Relaxed structures from a DFT study of the reaction C2H5S* + H2 → EtSH + H* at a full inhibitor layer of ethanethiol (bound by EtSH → C2H5S* + ½ H2; 5.9 per nm²) on bare Mo(110)

They can include metastable forms and reference structures, such as a clean host or a free molecule. Learned potentials proposed many of the starting structures, and made any amorphous part.

A slab (C18H45Mo88S9), relaxed in r2SCAN+rVV10 with the first 44 atoms held:
160
Lattice="12.9631 0 0 -6.1003 11.8623 0 0 0 27.5" pbc="T T F"
Mo 6.482 0 6
Mo 9.15 0.539 6
Mo 11.819 1.078 6
Mo 1.525 1.618 6
Mo 4.194 2.157 6
Mo 6.863 2.696 6
Mo 9.532 3.235 6
Mo -0.762 3.774 6
Mo 1.906 4.314 6
Mo 4.575 4.853 6
Mo 7.244 5.392 6
Mo -3.05 5.931 6
Mo -0.381 6.47 6
Mo 2.288 7.01 6
Mo 4.957 7.549 6
Mo 7.625 8.088 6
Mo -2.669 8.627 6
Mo 0 9.166 6
Mo 2.669 9.706 6
Mo 5.338 10.245 6
Mo -4.957 10.784 6
Mo -2.288 11.323 6
Mo 0 0 8.223
Mo 2.669 0.539 8.223
Mo 5.338 1.078 8.223
Mo 8.007 1.618 8.223
Mo 10.676 2.157 8.223
Mo 0.381 2.696 8.223
Mo 3.05 3.235 8.223
Mo 5.719 3.774 8.223
Mo 8.388 4.314 8.223
Mo -1.906 4.853 8.223
Mo 0.763 5.392 8.223
Mo 3.431 5.931 8.223
Mo 6.1 6.47 8.223
Mo 8.769 7.01 8.223
Mo -1.525 7.549 8.223
Mo 1.144 8.088 8.223
Mo 3.813 8.627 8.223
Mo 6.482 9.166 8.223
Mo -3.813 9.706 8.223
Mo -1.144 10.245 8.223
Mo 1.525 10.784 8.223
Mo 4.194 11.323 8.223
Mo 9.139 0.539 10.443
Mo 11.838 1.055 10.427
Mo 1.528 1.621 10.445
Mo 6.883 2.681 10.437
Mo 9.524 3.244 10.448
Mo -0.782 3.795 10.44
Mo 7.22 5.424 10.438
Mo 9.903 5.926 10.448
Mo -0.384 6.444 10.444
Mo 2.272 7.022 10.437
Mo 7.623 8.072 10.449
Mo -0.016 9.169 10.445
Mo 2.681 9.7 10.435
Mo -4.966 10.783 10.449
Mo -2.27 11.304 10.427
Mo 6.492 0.01 10.465
Mo 4.187 2.159 10.452
Mo 1.933 4.321 10.493
Mo 4.572 4.846 10.461
Mo 4.922 7.543 10.479
Mo -2.67 8.612 10.464
Mo 5.349 10.249 10.466
Mo 0.345 2.68 12.549
Mo 2.696 0.507 12.569
Mo 5.34 1.058 12.597
Mo 10.679 2.115 12.556
Mo 5.721 3.77 12.564
Mo 8.388 4.305 12.566
Mo 0.724 5.409 12.649
Mo -1.552 7.53 12.609
Mo 1.128 8.084 12.582
Mo 3.806 8.622 12.625
Mo 6.471 9.172 12.614
Mo -3.809 9.693 12.593
Mo -1.141 10.242 12.634
Mo 1.533 10.784 12.6
Mo 4.202 11.322 12.608
Mo 0.029 0.013 12.72
Mo 8.007 1.619 12.74
Mo 2.999 3.174 12.75
Mo -1.874 4.836 12.72
Mo 3.435 5.938 12.748
Mo 6.164 6.482 12.684
Mo 8.74 7.005 12.682
S 6.791 0.253 14.447
S 1.573 1.678 14.35
S 9.424 3.117 14.352
S 4.331 4.436 14.39
S -2.327 8.983 14.425
S 2.532 7.501 14.476
S 5.658 10.603 14.452
S -0.431 4.848 14.748
S 7.515 6.402 14.758
H -0.081 7.084 15.598
H 8.118 8.546 15.699
H 3.12 9.464 15.699
H 6.385 8.253 15.817
C -0.679 6.24 15.945
H -1.733 6.52 15.887
C 3.237 8.406 15.945
H -1.554 10.718 15.871
H 12.315 0.439 16.024
H 8.568 0.563 15.984
H 3.841 1.149 16.05
C 7.366 7.802 15.967
H 4.303 8.172 15.961
H -0.572 9.254 16.02
C -1.593 9.638 16.009
C 7.491 0.673 16.128
C 6.234 11.216 16.125
C 1.853 1.96 16.174
H 2.102 3.019 16.247
C 9.607 3.471 16.171
H 9.912 4.518 16.202
C 4.435 4.809 16.201
H 4.752 5.853 16.242
H 7.27 10.881 16.209
H 7.255 1.727 16.279
H -1.375 2.671 16.324
H 6.412 4.025 16.412
H 2.627 0.002 16.611
H 8.61 3.387 16.604
H 3.421 4.728 16.598
C 2.946 1.044 16.67
H 10.315 1.505 16.72
H 0.897 1.793 16.672
C 10.618 2.548 16.81
H 5.138 2.846 16.769
C 5.431 3.891 16.873
H 1.063 10.61 17.049
H 4.323 11.011 17.117
C 2.539 8.03 17.233
H 1.464 8.213 17.165
C -2.38 9.242 17.238
H -3.407 9.611 17.188
C 0.872 11.666 17.249
C -0.282 5.791 17.339
C 5.371 10.746 17.275
H 0.758 5.459 17.358
C 7.546 7.281 17.38
H -2.421 8.158 17.355
H 5.428 9.664 17.406
H -0.202 11.797 17.396
H 8.51 6.779 17.492
H 2.683 6.976 17.473
H 6.768 6.559 17.638
H 3.205 1.269 17.709
H -0.902 4.957 17.675
H 10.727 2.78 17.874
H 5.51 4.124 17.939
H -0.39 6.608 18.059
H 7.506 8.099 18.107
H 2.931 8.626 18.063
H -1.916 9.664 18.136
H 7.474 0.065 18.186
H 5.698 11.217 18.207

A slab (C18H47Mo88S9), relaxed in r2SCAN+rVV10 with the first 44 atoms held:
162
Lattice="12.9631 0 0 -6.1003 11.8623 0 0 0 27.5" pbc="T T F"
Mo 6.482 0 6
Mo 9.15 0.539 6
Mo 11.819 1.078 6
Mo 1.525 1.618 6
Mo 4.194 2.157 6
Mo 6.863 2.696 6
Mo 9.532 3.235 6
Mo -0.762 3.774 6
Mo 1.906 4.314 6
Mo 4.575 4.853 6
Mo 7.244 5.392 6
Mo -3.05 5.931 6
Mo -0.381 6.47 6
Mo 2.288 7.01 6
Mo 4.957 7.549 6
Mo 7.625 8.088 6
Mo -2.669 8.627 6
Mo 0 9.166 6
Mo 2.669 9.706 6
Mo 5.338 10.245 6
Mo -4.957 10.784 6
Mo -2.288 11.323 6
Mo 0 0 8.223
Mo 2.669 0.539 8.223
Mo 5.338 1.078 8.223
Mo 8.007 1.618 8.223
Mo 10.676 2.157 8.223
Mo 0.381 2.696 8.223
Mo 3.05 3.235 8.223
Mo 5.719 3.774 8.223
Mo 8.388 4.314 8.223
Mo -1.906 4.853 8.223
Mo 0.763 5.392 8.223
Mo 3.431 5.931 8.223
Mo 6.1 6.47 8.223
Mo 8.769 7.01 8.223
Mo -1.525 7.549 8.223
Mo 1.144 8.088 8.223
Mo 3.813 8.627 8.223
Mo 6.482 9.166 8.223
Mo -3.813 9.706 8.223
Mo -1.144 10.245 8.223
Mo 1.525 10.784 8.223
Mo 4.194 11.323 8.223
Mo 9.135 0.543 10.434
Mo 11.837 1.054 10.433
Mo 6.879 2.684 10.439
Mo 9.526 3.245 10.444
Mo -0.78 3.795 10.441
Mo 7.217 5.425 10.434
Mo 9.904 5.926 10.442
Mo -0.385 6.443 10.444
Mo 2.272 7.022 10.436
Mo -0.017 9.168 10.441
Mo 2.678 9.701 10.437
Mo -2.27 11.305 10.43
Mo 6.492 0.011 10.465
Mo 1.529 1.621 10.451
Mo 4.188 2.16 10.452
Mo 1.932 4.319 10.494
Mo 4.57 4.847 10.465
Mo 4.921 7.546 10.481
Mo 7.62 8.077 10.455
Mo -2.671 8.61 10.464
Mo 5.352 10.248 10.468
Mo -4.96 10.782 10.456
Mo 2.706 0.505 12.571
Mo 5.346 1.055 12.601
Mo 10.679 2.112 12.555
Mo 0.351 2.676 12.553
Mo 5.723 3.773 12.569
Mo 8.386 4.304 12.56
Mo 0.734 5.406 12.645
Mo -1.55 7.522 12.615
Mo 1.125 8.082 12.578
Mo 3.803 8.618 12.625
Mo 6.479 9.174 12.617
Mo -3.796 9.683 12.605
Mo -1.145 10.235 12.618
Mo 1.531 10.786 12.601
Mo 4.201 11.318 12.597
Mo 0.027 0.012 12.731
Mo 8.015 1.63 12.725
Mo -1.881 4.834 12.721
Mo 3.434 5.937 12.743
Mo 6.162 6.482 12.686
Mo 8.744 7.007 12.666
Mo 3.003 3.177 12.758
S 6.821 0.299 14.446
S 1.586 1.669 14.36
S 9.444 3.161 14.358
S 4.337 4.452 14.406
S 2.5 7.503 14.483
S -2.28 8.962 14.461
S 5.595 10.642 14.458
S -0.415 4.81 14.729
S 7.516 6.461 14.745
H 7.824 8.735 15.526
H -0.094 7.052 15.59
H 2.975 9.556 15.594
H -0.309 9.542 15.679
H -4.029 10.795 15.679
H -1.541 10.804 15.804
H 11.871 0.645 15.91
H 3.939 2.05 15.929
H 4.22 8.349 15.948
C 3.144 8.523 15.907
C -1.361 9.733 15.904
H 8.587 0.694 15.974
C -0.606 6.167 15.973
H -1.673 6.391 16.03
C 7.35 7.853 15.958
C 7.51 0.809 16.103
H 9.843 4.691 16.121
H 6.282 8.057 16.063
C 5.902 11.444 16.118
H 7.275 1.87 16.191
C 1.801 2.036 16.177
H 1.575 3.102 16.245
C 9.526 3.648 16.158
C 4.375 4.871 16.22
H 4.431 5.96 16.236
H 6.946 11.25 16.347
H 6.485 4.574 16.433
H -4.082 10.783 16.425
H 11.466 2.803 16.527
H 8.498 3.617 16.52
C 3.197 1.687 16.642
H 3.413 4.559 16.63
H 3.328 0.609 16.729
H 1.024 1.48 16.704
H 5.522 3.154 16.878
C 5.563 4.242 16.914
H 10.121 1.746 16.998
C 10.465 2.78 16.962
H 3.938 11.093 16.965
H 9.034 7.209 17.144
H 1.365 8.317 17.115
H 1.078 10.803 17.139
H 1.018 5.453 17.199
C 2.446 8.19 17.206
C 4.99 10.959 17.222
C 6.979 0.006 17.268
C -0.041 5.703 17.302
C 7.978 7.453 17.279
H -1.601 8.135 17.347
C -1.764 9.209 17.265
H 5.902 0.14 17.387
H 5.155 9.902 17.441
H 2.637 7.16 17.513
H -2.814 9.405 17.478
H 3.397 2.138 17.619
H -0.56 4.812 17.661
H 7.485 6.576 17.704
H 10.525 3.15 17.99
H 5.587 4.547 17.965
H 7.908 8.268 18.006
H 2.798 8.853 18.002
H -1.165 9.698 18.039
H -0.128 6.48 18.067
H 5.186 11.525 18.138
H 7.464 0.329 18.195

A slab (C18H47Mo88S9), relaxed in r2SCAN+rVV10 with the first 44 atoms held:
162
Lattice="12.9631 0 0 -6.1003 11.8623 0 0 0 27.5" pbc="T T F"
Mo 6.482 0 6
Mo 9.15 0.539 6
Mo 11.819 1.078 6
Mo 1.525 1.618 6
Mo 4.194 2.157 6
Mo 6.863 2.696 6
Mo 9.532 3.235 6
Mo -0.762 3.774 6
Mo 1.906 4.314 6
Mo 4.575 4.853 6
Mo 7.244 5.392 6
Mo -3.05 5.931 6
Mo -0.381 6.47 6
Mo 2.288 7.01 6
Mo 4.957 7.549 6
Mo 7.625 8.088 6
Mo -2.669 8.627 6
Mo 0 9.166 6
Mo 2.669 9.706 6
Mo 5.338 10.245 6
Mo -4.957 10.784 6
Mo -2.288 11.323 6
Mo 0 0 8.223
Mo 2.669 0.539 8.223
Mo 5.338 1.078 8.223
Mo 8.007 1.618 8.223
Mo 10.676 2.157 8.223
Mo 0.381 2.696 8.223
Mo 3.05 3.235 8.223
Mo 5.719 3.774 8.223
Mo 8.388 4.314 8.223
Mo -1.906 4.853 8.223
Mo 0.763 5.392 8.223
Mo 3.431 5.931 8.223
Mo 6.1 6.47 8.223
Mo 8.769 7.01 8.223
Mo -1.525 7.549 8.223
Mo 1.144 8.088 8.223
Mo 3.813 8.627 8.223
Mo 6.482 9.166 8.223
Mo -3.813 9.706 8.223
Mo -1.144 10.245 8.223
Mo 1.525 10.784 8.223
Mo 4.194 11.323 8.223
Mo 9.13 0.55 10.426
Mo 11.837 1.054 10.43
Mo 4.185 2.161 10.449
Mo 6.876 2.685 10.442
Mo 9.525 3.244 10.446
Mo -0.783 3.798 10.44
Mo 7.216 5.422 10.436
Mo 9.902 5.926 10.445
Mo -0.382 6.446 10.445
Mo 2.276 7.025 10.441
Mo -0.014 9.169 10.443
Mo 2.679 9.702 10.442
Mo -4.962 10.786 10.446
Mo -2.271 11.305 10.43
Mo 6.492 0.011 10.464
Mo 1.526 1.618 10.451
Mo 1.931 4.32 10.494
Mo 4.567 4.848 10.468
Mo 4.92 7.546 10.48
Mo 7.62 8.077 10.456
Mo -2.669 8.61 10.461
Mo 5.352 10.249 10.461
Mo 0.348 2.679 12.544
Mo 2.7 0.506 12.568
Mo 5.34 1.055 12.601
Mo 10.677 2.107 12.557
Mo 5.719 3.767 12.574
Mo 8.391 4.296 12.567
Mo 0.733 5.41 12.649
Mo -1.549 7.528 12.609
Mo 1.134 8.083 12.585
Mo 3.819 8.625 12.647
Mo 6.502 9.163 12.59
Mo -3.803 9.686 12.593
Mo -1.141 10.235 12.623
Mo 1.532 10.785 12.597
Mo 4.217 11.319 12.58
Mo 8.012 1.62 12.73
Mo -1.874 4.835 12.717
Mo 3.439 5.938 12.747
Mo 6.169 6.465 12.68
Mo 8.749 6.997 12.671
Mo 0.021 0.01 12.757
Mo 2.995 3.176 12.758
S 1.548 1.655 14.349
S 6.791 0.292 14.445
S 9.432 3.132 14.366
S 4.315 4.435 14.411
S -2.331 8.965 14.438
S 5.547 10.587 14.446
S 2.516 7.528 14.498
S -0.427 4.84 14.74
S 7.529 6.383 14.734
H -4.434 10.883 15.547
H -0.114 7.092 15.579
H 7.933 8.606 15.607
H 3.019 9.574 15.633
H -0.463 9.557 15.806
H -1.693 10.829 15.786
C 3.141 8.533 15.945
C -1.529 9.759 15.928
H 3.845 1.974 15.989
C -0.646 6.217 15.958
H -1.713 6.452 15.979
C 7.367 7.75 15.975
H 6.313 8.027 16
H 4.207 8.314 16.019
H 12.07 0.436 16.058
H 8.463 0.715 16.084
C 7.382 0.855 16.124
H 7.168 1.924 16.145
H 9.842 4.689 16.098
C 5.386 11.381 16.142
C 1.703 1.985 16.178
C 9.515 3.65 16.158
C 4.311 4.826 16.231
H 4.331 11.657 16.176
H 1.48 3.051 16.261
H 4.372 5.915 16.266
H -4.47 10.931 16.293
H 11.437 2.76 16.527
H 8.487 3.637 16.52
H 6.412 4.488 16.468
H 3.337 4.514 16.613
H 3.189 0.529 16.748
H 0.908 1.422 16.67
C 3.079 1.611 16.678
H 5.416 3.089 16.902
C 5.478 4.176 16.939
C 10.447 2.797 16.985
H 10.073 1.779 17.092
H 1.318 8.387 17.093
H 0.927 5.496 17.247
C 2.39 8.223 17.22
H 0.852 10.912 17.236
C 6.75 0.121 17.285
H 5.668 0.263 17.304
C -0.129 5.769 17.312
H 8.907 6.963 17.27
C 7.86 7.27 17.326
C -2.069 9.263 17.251
H -3.143 9.432 17.33
H 6.817 10.203 17.264
C 5.785 10.541 17.334
H -1.886 8.196 17.382
H 5.149 9.662 17.441
H 2.536 7.187 17.53
H 3.261 2.042 17.667
H -0.676 4.897 17.674
H 7.28 6.415 17.679
H 10.546 3.223 17.988
H 5.497 4.48 17.99
H 2.736 8.873 18.03
H -0.224 6.565 18.057
H 7.783 8.064 18.076
H -1.58 9.792 18.075
H 7.155 0.499 18.229
H 5.684 11.137 18.247

A slab (C18H45Mo88S9), relaxed in r2SCAN+rVV10 with the first 44 atoms held:
160
Lattice="12.9631 0 0 -6.1003 11.8623 0 0 0 27.5" pbc="T T F"
Mo 6.482 0 6
Mo 9.15 0.539 6
Mo 11.819 1.078 6
Mo 1.525 1.618 6
Mo 4.194 2.157 6
Mo 6.863 2.696 6
Mo 9.532 3.235 6
Mo -0.762 3.774 6
Mo 1.906 4.314 6
Mo 4.575 4.853 6
Mo 7.244 5.392 6
Mo -3.05 5.931 6
Mo -0.381 6.47 6
Mo 2.288 7.01 6
Mo 4.957 7.549 6
Mo 7.625 8.088 6
Mo -2.669 8.627 6
Mo 0 9.166 6
Mo 2.669 9.706 6
Mo 5.338 10.245 6
Mo -4.957 10.784 6
Mo -2.288 11.323 6
Mo 0 0 8.223
Mo 2.669 0.539 8.223
Mo 5.338 1.078 8.223
Mo 8.007 1.618 8.223
Mo 10.676 2.157 8.223
Mo 0.381 2.696 8.223
Mo 3.05 3.235 8.223
Mo 5.719 3.774 8.223
Mo 8.388 4.314 8.223
Mo -1.906 4.853 8.223
Mo 0.763 5.392 8.223
Mo 3.431 5.931 8.223
Mo 6.1 6.47 8.223
Mo 8.769 7.01 8.223
Mo -1.525 7.549 8.223
Mo 1.144 8.088 8.223
Mo 3.813 8.627 8.223
Mo 6.482 9.166 8.223
Mo -3.813 9.706 8.223
Mo -1.144 10.245 8.223
Mo 1.525 10.784 8.223
Mo 4.194 11.323 8.223
Mo 9.14 0.539 10.444
Mo 11.837 1.056 10.427
Mo 1.528 1.622 10.445
Mo 6.884 2.681 10.438
Mo 9.524 3.243 10.449
Mo -0.782 3.796 10.44
Mo 7.22 5.425 10.439
Mo 9.902 5.927 10.447
Mo -0.383 6.444 10.444
Mo 2.272 7.021 10.436
Mo -0.016 9.169 10.446
Mo 2.68 9.7 10.435
Mo -4.966 10.782 10.448
Mo -2.271 11.304 10.428
Mo 6.492 0.01 10.465
Mo 4.187 2.159 10.451
Mo 1.932 4.321 10.493
Mo 4.573 4.845 10.46
Mo 4.922 7.544 10.478
Mo 7.623 8.073 10.45
Mo -2.67 8.612 10.466
Mo 5.35 10.249 10.467
Mo 0.345 2.682 12.549
Mo 2.695 0.506 12.568
Mo 5.341 1.058 12.594
Mo 10.677 2.122 12.557
Mo 5.722 3.769 12.563
Mo 8.392 4.304 12.569
Mo -1.552 7.53 12.606
Mo 1.13 8.084 12.581
Mo 3.805 8.622 12.623
Mo 6.47 9.173 12.614
Mo -3.812 9.696 12.592
Mo -1.139 10.241 12.642
Mo 1.535 10.782 12.599
Mo 4.2 11.322 12.606
Mo 0.028 0.017 12.717
Mo 8.002 1.615 12.745
Mo 2.999 3.174 12.749
Mo -1.873 4.84 12.717
Mo 0.725 5.41 12.651
Mo 3.438 5.935 12.742
Mo 6.164 6.482 12.683
Mo 8.739 7.004 12.686
S 1.581 1.684 14.35
S 6.782 0.243 14.448
S 9.404 3.095 14.355
S 4.329 4.434 14.387
S -2.337 8.976 14.421
S 5.661 10.61 14.449
S 2.532 7.487 14.474
S -0.441 4.847 14.749
S 7.51 6.401 14.761
H -0.086 7.083 15.596
H 8.15 8.521 15.72
H 3.139 9.444 15.699
H 6.405 8.297 15.762
C -0.687 6.24 15.944
H -1.74 6.522 15.885
H 4.319 8.146 15.945
C 3.255 8.384 15.94
H -1.572 10.693 15.891
H 12.324 0.437 16.03
H 8.547 0.569 15.995
C 7.359 7.809 15.959
H -0.606 9.218 16.048
C -1.623 9.612 16.022
C 7.468 0.653 16.138
H 3.838 1.122 16.065
C 6.241 11.213 16.123
C 1.862 1.966 16.173
H 2.133 3.019 16.246
C 9.586 3.445 16.175
H 9.882 4.495 16.207
C 4.421 4.825 16.194
H 4.753 5.864 16.227
H 7.277 10.876 16.205
H 7.208 1.698 16.306
H 11.574 2.662 16.318
H 6.384 4.013 16.441
H 8.591 3.351 16.61
H 3.401 4.765 16.58
H -3.5 11.854 16.605
C 2.934 1.028 16.675
H 10.313 1.485 16.721
H 0.901 1.818 16.668
C 10.608 2.531 16.809
H 5.087 2.859 16.798
C 5.395 3.901 16.89
H 1.067 10.566 17.018
H 4.331 11.001 17.115
C 2.565 8.006 17.232
H 1.49 8.187 17.171
C -2.432 9.218 17.237
H -3.451 9.607 17.179
C 0.868 11.615 17.244
C -0.293 5.795 17.34
H -2.495 8.134 17.343
C 5.379 10.735 17.272
H 0.748 5.464 17.362
C 7.457 7.294 17.382
H 5.436 9.653 17.396
H -0.206 11.732 17.403
H 8.38 6.727 17.532
H 2.713 6.952 17.471
H 6.619 6.634 17.621
H 3.185 1.241 17.718
H -0.914 4.962 17.677
H 10.72 2.764 17.873
H 5.464 4.148 17.953
H -0.402 6.615 18.057
H 7.451 8.123 18.098
H 2.962 8.602 18.059
H -1.971 9.622 18.144
H 5.706 11.201 18.207
H 1.375 11.86 18.182

A slab (C18H45Mo88S9), relaxed in r2SCAN+rVV10 with the first 44 atoms held:
160
Lattice="12.9631 0 0 -6.1003 11.8623 0 0 0 27.5" pbc="T T F"
Mo 6.482 0 6
Mo 9.15 0.539 6
Mo 11.819 1.078 6
Mo 1.525 1.618 6
Mo 4.194 2.157 6
Mo 6.863 2.696 6
Mo 9.532 3.235 6
Mo -0.762 3.774 6
Mo 1.906 4.314 6
Mo 4.575 4.853 6
Mo 7.244 5.392 6
Mo -3.05 5.931 6
Mo -0.381 6.47 6
Mo 2.288 7.01 6
Mo 4.957 7.549 6
Mo 7.625 8.088 6
Mo -2.669 8.627 6
Mo 0 9.166 6
Mo 2.669 9.706 6
Mo 5.338 10.245 6
Mo -4.957 10.784 6
Mo -2.288 11.323 6
Mo 0 0 8.223
Mo 2.669 0.539 8.223
Mo 5.338 1.078 8.223
Mo 8.007 1.618 8.223
Mo 10.676 2.157 8.223
Mo 0.381 2.696 8.223
Mo 3.05 3.235 8.223
Mo 5.719 3.774 8.223
Mo 8.388 4.314 8.223
Mo -1.906 4.853 8.223
Mo 0.763 5.392 8.223
Mo 3.431 5.931 8.223
Mo 6.1 6.47 8.223
Mo 8.769 7.01 8.223
Mo -1.525 7.549 8.223
Mo 1.144 8.088 8.223
Mo 3.813 8.627 8.223
Mo 6.482 9.166 8.223
Mo -3.813 9.706 8.223
Mo -1.144 10.245 8.223
Mo 1.525 10.784 8.223
Mo 4.194 11.323 8.223
Mo 9.139 0.54 10.443
Mo 11.837 1.055 10.427
Mo 1.528 1.621 10.446
Mo 6.884 2.682 10.438
Mo 9.525 3.244 10.45
Mo -0.782 3.795 10.441
Mo 7.22 5.425 10.438
Mo 9.903 5.927 10.447
Mo -0.383 6.444 10.443
Mo 2.272 7.021 10.437
Mo 7.623 8.073 10.449
Mo -0.016 9.169 10.446
Mo 2.68 9.7 10.435
Mo -4.966 10.783 10.448
Mo -2.271 11.304 10.427
Mo 6.492 0.01 10.464
Mo 4.187 2.16 10.451
Mo 1.933 4.321 10.493
Mo 4.573 4.845 10.461
Mo 4.921 7.544 10.478
Mo -2.67 8.612 10.465
Mo 5.349 10.248 10.466
Mo 0.344 2.68 12.549
Mo 2.694 0.505 12.569
Mo 5.339 1.057 12.594
Mo 10.678 2.119 12.557
Mo 5.722 3.771 12.564
Mo 8.392 4.305 12.568
Mo -1.551 7.531 12.608
Mo 1.128 8.083 12.58
Mo 3.806 8.621 12.625
Mo 6.469 9.172 12.613
Mo -3.81 9.695 12.593
Mo -1.14 10.242 12.64
Mo 1.535 10.782 12.598
Mo 4.2 11.322 12.607
Mo 0.027 0.014 12.717
Mo 8.002 1.616 12.743
Mo 2.999 3.174 12.749
Mo -1.872 4.84 12.716
Mo 0.725 5.409 12.651
Mo 3.435 5.937 12.744
Mo 6.166 6.482 12.684
Mo 8.739 7.004 12.685
S 1.581 1.683 14.349
S 6.778 0.244 14.446
S 9.406 3.098 14.353
S 4.328 4.435 14.389
S -2.331 8.979 14.423
S 5.659 10.606 14.449
S 2.529 7.495 14.475
S -0.438 4.842 14.748
S 7.512 6.399 14.761
H -0.078 7.074 15.6
H 8.136 8.53 15.715
H 3.112 9.461 15.695
H 6.395 8.275 15.79
C -0.679 6.232 15.947
H -1.732 6.516 15.891
C 3.233 8.404 15.943
H -1.559 10.693 15.893
H 12.321 0.437 16.024
H 8.541 0.605 15.989
C 7.361 7.803 15.965
H 4.299 8.173 15.957
H -0.588 9.221 16.037
C -1.606 9.613 16.021
C 7.461 0.674 16.132
H 3.843 1.111 16.051
C 6.234 11.214 16.123
C 1.867 1.952 16.174
C 9.586 3.449 16.173
H 9.881 4.5 16.205
C 4.41 4.827 16.196
H 4.745 5.866 16.23
H 7.268 10.873 16.21
H 7.186 1.716 16.292
H 11.575 2.668 16.32
H 2.14 3.004 16.254
H 6.37 4.013 16.457
H 8.59 3.354 16.607
H 3.388 4.77 16.576
H -3.493 11.836 16.578
C 2.941 1.009 16.662
H 10.314 1.49 16.72
H 0.908 1.802 16.671
C 10.608 2.536 16.809
H 5.07 2.86 16.802
C 5.378 3.902 16.899
H 1.097 10.589 17.028
H 4.319 11.01 17.108
C 2.536 8.026 17.231
H 1.46 8.202 17.162
C -2.405 9.212 17.241
H -3.425 9.6 17.193
C 0.877 11.636 17.246
C -0.284 5.78 17.34
H -2.465 8.127 17.341
C 5.366 10.745 17.271
H 0.757 5.447 17.359
C 7.496 7.283 17.383
H 5.423 9.664 17.404
H -0.199 11.734 17.404
H 8.441 6.751 17.518
H 2.687 6.973 17.474
H 6.691 6.586 17.628
H 3.194 1.208 17.707
H -0.904 4.947 17.676
H 10.718 2.769 17.873
H 5.44 4.147 17.963
H -0.39 6.597 18.062
H 7.466 8.105 18.106
H 2.925 8.627 18.059
H -1.937 9.611 18.146
H 7.479 0.037 18.182
H 5.69 11.218 18.203

A slab (C16H41Mo88S8), relaxed in r2SCAN+rVV10 with the first 44 atoms held:
153
Lattice="12.9631 0 0 -6.1003 11.8623 0 0 0 27.5" pbc="T T F"
Mo 6.482 0 6
Mo 9.15 0.539 6
Mo 11.819 1.078 6
Mo 1.525 1.618 6
Mo 4.194 2.157 6
Mo 6.863 2.696 6
Mo 9.532 3.235 6
Mo -0.762 3.774 6
Mo 1.906 4.314 6
Mo 4.575 4.853 6
Mo 7.244 5.392 6
Mo -3.05 5.931 6
Mo -0.381 6.47 6
Mo 2.288 7.01 6
Mo 4.957 7.549 6
Mo 7.625 8.088 6
Mo -2.669 8.627 6
Mo 0 9.166 6
Mo 2.669 9.706 6
Mo 5.338 10.245 6
Mo -4.957 10.784 6
Mo -2.288 11.323 6
Mo 0 0 8.223
Mo 2.669 0.539 8.223
Mo 5.338 1.078 8.223
Mo 8.007 1.618 8.223
Mo 10.676 2.157 8.223
Mo 0.381 2.696 8.223
Mo 3.05 3.235 8.223
Mo 5.719 3.774 8.223
Mo 8.388 4.314 8.223
Mo -1.906 4.853 8.223
Mo 0.763 5.392 8.223
Mo 3.431 5.931 8.223
Mo 6.1 6.47 8.223
Mo 8.769 7.01 8.223
Mo -1.525 7.549 8.223
Mo 1.144 8.088 8.223
Mo 3.813 8.627 8.223
Mo 6.482 9.166 8.223
Mo -3.813 9.706 8.223
Mo -1.144 10.245 8.223
Mo 1.525 10.784 8.223
Mo 4.194 11.323 8.223
Mo 9.133 0.531 10.446
Mo 1.522 1.625 10.445
Mo 6.882 2.686 10.437
Mo 9.545 3.226 10.442
Mo -0.771 3.807 10.415
Mo -0.376 6.454 10.438
Mo 2.275 7.021 10.437
Mo 7.615 8.077 10.445
Mo -0.015 9.168 10.438
Mo 2.68 9.7 10.45
Mo -2.276 11.306 10.424
Mo 6.479 0 10.459
Mo 11.811 1.073 10.472
Mo 4.186 2.153 10.452
Mo 1.933 4.321 10.5
Mo 4.576 4.838 10.463
Mo 7.243 5.384 10.474
Mo 9.889 5.929 10.455
Mo 4.935 7.541 10.472
Mo -2.676 8.62 10.453
Mo 5.346 10.252 10.475
Mo -4.975 10.785 10.453
Mo 0.322 2.692 12.547
Mo 2.704 0.505 12.56
Mo 5.35 1.031 12.613
Mo 8.003 1.656 12.643
Mo 10.672 2.179 12.569
Mo 5.686 3.727 12.564
Mo -1.897 4.844 12.648
Mo 6.139 6.505 12.646
Mo 8.773 7.019 12.633
Mo -1.531 7.547 12.601
Mo 1.129 8.084 12.593
Mo 3.8 8.614 12.618
Mo 6.469 9.164 12.636
Mo -3.817 9.674 12.6
Mo -1.156 10.224 12.614
Mo 1.501 10.748 12.608
Mo 0.033 0.026 12.721
Mo 8.392 4.306 12.673
Mo 0.73 5.4 12.651
Mo 4.196 11.314 12.671
Mo 2.992 3.159 12.756
Mo 3.438 5.93 12.752
H 9.614 1.037 13.68
S 1.547 1.649 14.332
S 6.899 0.341 14.448
S 4.297 4.397 14.397
S -2.321 8.967 14.441
S 7.666 5.805 14.461
S 2.527 7.473 14.482
S 5.701 10.606 14.47
S -0.534 4.75 14.696
H -0.016 6.95 15.562
H 3.154 9.455 15.657
H 8.748 0.69 15.925
C -0.635 6.132 15.933
H 4.324 8.154 15.936
C 3.261 8.4 15.925
H -1.525 10.729 15.86
H 9.842 4.684 16.028
H -1.671 6.468 15.951
H 8.992 7.111 15.991
H -0.518 9.278 15.988
C -1.546 9.648 15.999
H 12.027 0.468 16.104
C 7.678 0.867 16.061
H 3.794 1.11 16.065
H 7.509 1.942 16.136
C 8.351 6.241 16.143
H -5.643 11.22 16.111
C 6.231 11.281 16.124
C 1.81 1.933 16.156
H 2.079 2.987 16.228
C 4.378 4.819 16.199
H 4.748 5.847 16.215
H 6.292 3.897 16.468
H 0.844 1.786 16.639
H 3.351 4.807 16.57
H -3.532 11.825 16.592
C 2.886 1.004 16.666
C 9.095 5.061 16.732
H 7.489 6.539 16.745
H 4.939 2.845 16.884
C 5.303 3.872 16.929
H 8.417 4.239 16.964
H 1.16 10.887 17.109
C 7.108 0.1 17.235
H 0.863 5.286 17.237
C 2.558 8.06 17.22
H 1.49 8.284 17.157
C -2.305 9.24 17.244
H -3.359 9.522 17.173
H 6.035 0.277 17.341
C -0.173 5.63 17.286
H 5.911 9.472 17.261
C 5.631 10.527 17.29
H 4.541 10.593 17.285
H -2.257 8.161 17.404
H 2.663 7.003 17.47
H -0.786 4.791 17.624
H 3.125 1.218 17.712
H 9.604 5.354 17.656
H 5.4 4.161 17.98
H -0.229 6.422 18.04
H 2.978 8.647 18.043
H -1.882 9.732 18.125
H 7.596 0.407 18.164
H 5.99 10.947 18.234
